Relaxed crystal structures

Be2ZnP2 (P-4m2), relaxed in r2SCAN:
{"group": "P-4m2", "cell": {"a": 3.652, "c": 5.587}, "sites": [["Be", "1a", 0, 0, 0], ["Be", "1b", 0.5, 0.5, 0], ["Zn", "1d", 0, 0, 0.5], ["P", "2g", 0, 0.5, 0.2225]]}

FeBe3H4 (P-43m), relaxed in PBEsol:
{"group": "P-43m", "cell": {"a": 4.151}, "sites": [["Fe", "1a", 0, 0, 0], ["Be", "3d", 0.5, 0, 0], ["H", "4e", 0.216, 0.216, 0.216]]}

Be3Zn3P4 (Pmm2), relaxed in r2SCAN:
{"group": "Pmm2", "cell": {"a": 3.752, "b": 3.782, "c": 11.158}, "sites": [["Zn", "1a", 0, 0, 0], ["P", "1b", 0, 0.5, 0.1338], ["Be", "1a", 0, 0, 0.2523], ["Be", "1d", 0.5, 0.5, 0.2339], ["P", "1c", 0.5, 0, 0.3521], ["Zn", "1d", 0.5, 0.5, 0.4866], ["P", "1b", 0, 0.5, 0.6177], ["Zn", "1a", 0, 0, 0.7298], ["Be", "1d", 0.5, 0.5, 0.7596], ["P", "1c", 0.5, 0, 0.8658]]}

Be4HgZnP4 (P-4m2), relaxed in r2SCAN:
{"group": "P-4m2", "cell": {"a": 3.696, "c": 11.648}, "sites": [["Zn", "1a", 0, 0, 0], ["Hg", "1c", 0.5, 0.5, 0.5], ["Be", "2e", 0, 0, 0.2461], ["Be", "2f", 0.5, 0.5, 0.2293], ["P", "2g", 0, 0.5, 0.1309], ["P", "2g", 0, 0.5, 0.6587]]}

CoBe2H5 (I4), relaxed in r2SCAN:
{"group": "I4", "cell": {"a": 4.038, "c": 5.66}, "sites": [["Co", "2a", 0, 0, 0], ["H", "2a", 0, 0, 0.2608], ["H", "8c", 0.3263, 0.1662, 0.9747], ["Be", "4b", 0, 0.5, 0.2314]]}

CrBe4H4 (I4/mmm), relaxed in PBEsol:
{"group": "I4/mmm", "cell": {"a": 4.967, "c": 5.421}, "sites": [["Cr", "2a", 0, 0, 0], ["Be", "8f", 0.25, 0.25, 0.25], ["H", "8i", 0.3277, 0, 0]]}

CuBe4Zn3P5 (Imm2), relaxed in r2SCAN:
{"group": "Imm2", "cell": {"a": 3.722, "b": 3.781, "c": 27.793}, "sites": [["Zn", "2a", 0, 0, 0], ["P", "2b", 0, 0.5, 0.055], ["Be", "2a", 0, 0, 0.1021], ["Be", "2a", 0, 0, 0.5948], ["P", "2b", 0, 0.5, 0.6431], ["Zn", "2a", 0, 0, 0.6956], ["P", "2b", 0, 0.5, 0.2518], ["Be", "2a", 0, 0, 0.2924], ["Be", "2a", 0, 0, 0.7972], ["P", "2b", 0, 0.5, 0.8386], ["Zn", "2a", 0, 0, 0.4031], ["Cu", "2a", 0, 0, 0.8912], ["P", "2b", 0, 0.5, 0.4485]]}

Be3Zn3P4 (P-43m), relaxed in r2SCAN:
{"group": "P-43m", "cell": {"a": 5.358}, "sites": [["Be", "3d", 0.5, 0, 0], ["Zn", "3c", 0, 0.5, 0.5], ["P", "4e", 0.2285, 0.2285, 0.2285]]}

Be3Zn3P4 (Pm), relaxed in r2SCAN:
{"group": "Pm", "cell": {"a": 3.803, "b": 3.771, "c": 11.156, "beta": 91.65}, "sites": [["Zn", "1a", 0, 0, 0], ["P", "1b", 0.0464, 0.5, 0.1331], ["Be", "1a", 0.0461, 0, 0.252], ["Be", "1b", 0.5531, 0.5, 0.2328], ["P", "1a", 0.5543, 0, 0.3501], ["Zn", "1b", 0.5626, 0.5, 0.4873], ["P", "1b", 0.078, 0.5, 0.6118], ["Zn", "1a", -0.0583, 0, 0.715], ["Be", "1b", 0.4065, 0.5, 0.7764], ["P", "1a", 0.5058, 0, 0.8658]]}

Be3Zn3P4 (Pmm2), relaxed in PBEsol:
{"group": "Pmm2", "cell": {"a": 3.73, "b": 3.761, "c": 11.08}, "sites": [["Be", "1a", 0, 0, 0], ["Be", "1a", 0, 0, 0.4769], ["Be", "1d", 0.5, 0.5, 0.4928], ["Zn", "1a", 0, 0, 0.7278], ["Zn", "1d", 0.5, 0.5, 0.2422], ["Zn", "1d", 0.5, 0.5, 0.9725], ["P", "1b", 0, 0.5, 0.1085], ["P", "1b", 0, 0.5, 0.5942], ["P", "1c", 0.5, 0, 0.3755], ["P", "1c", 0.5, 0, 0.8587]]}
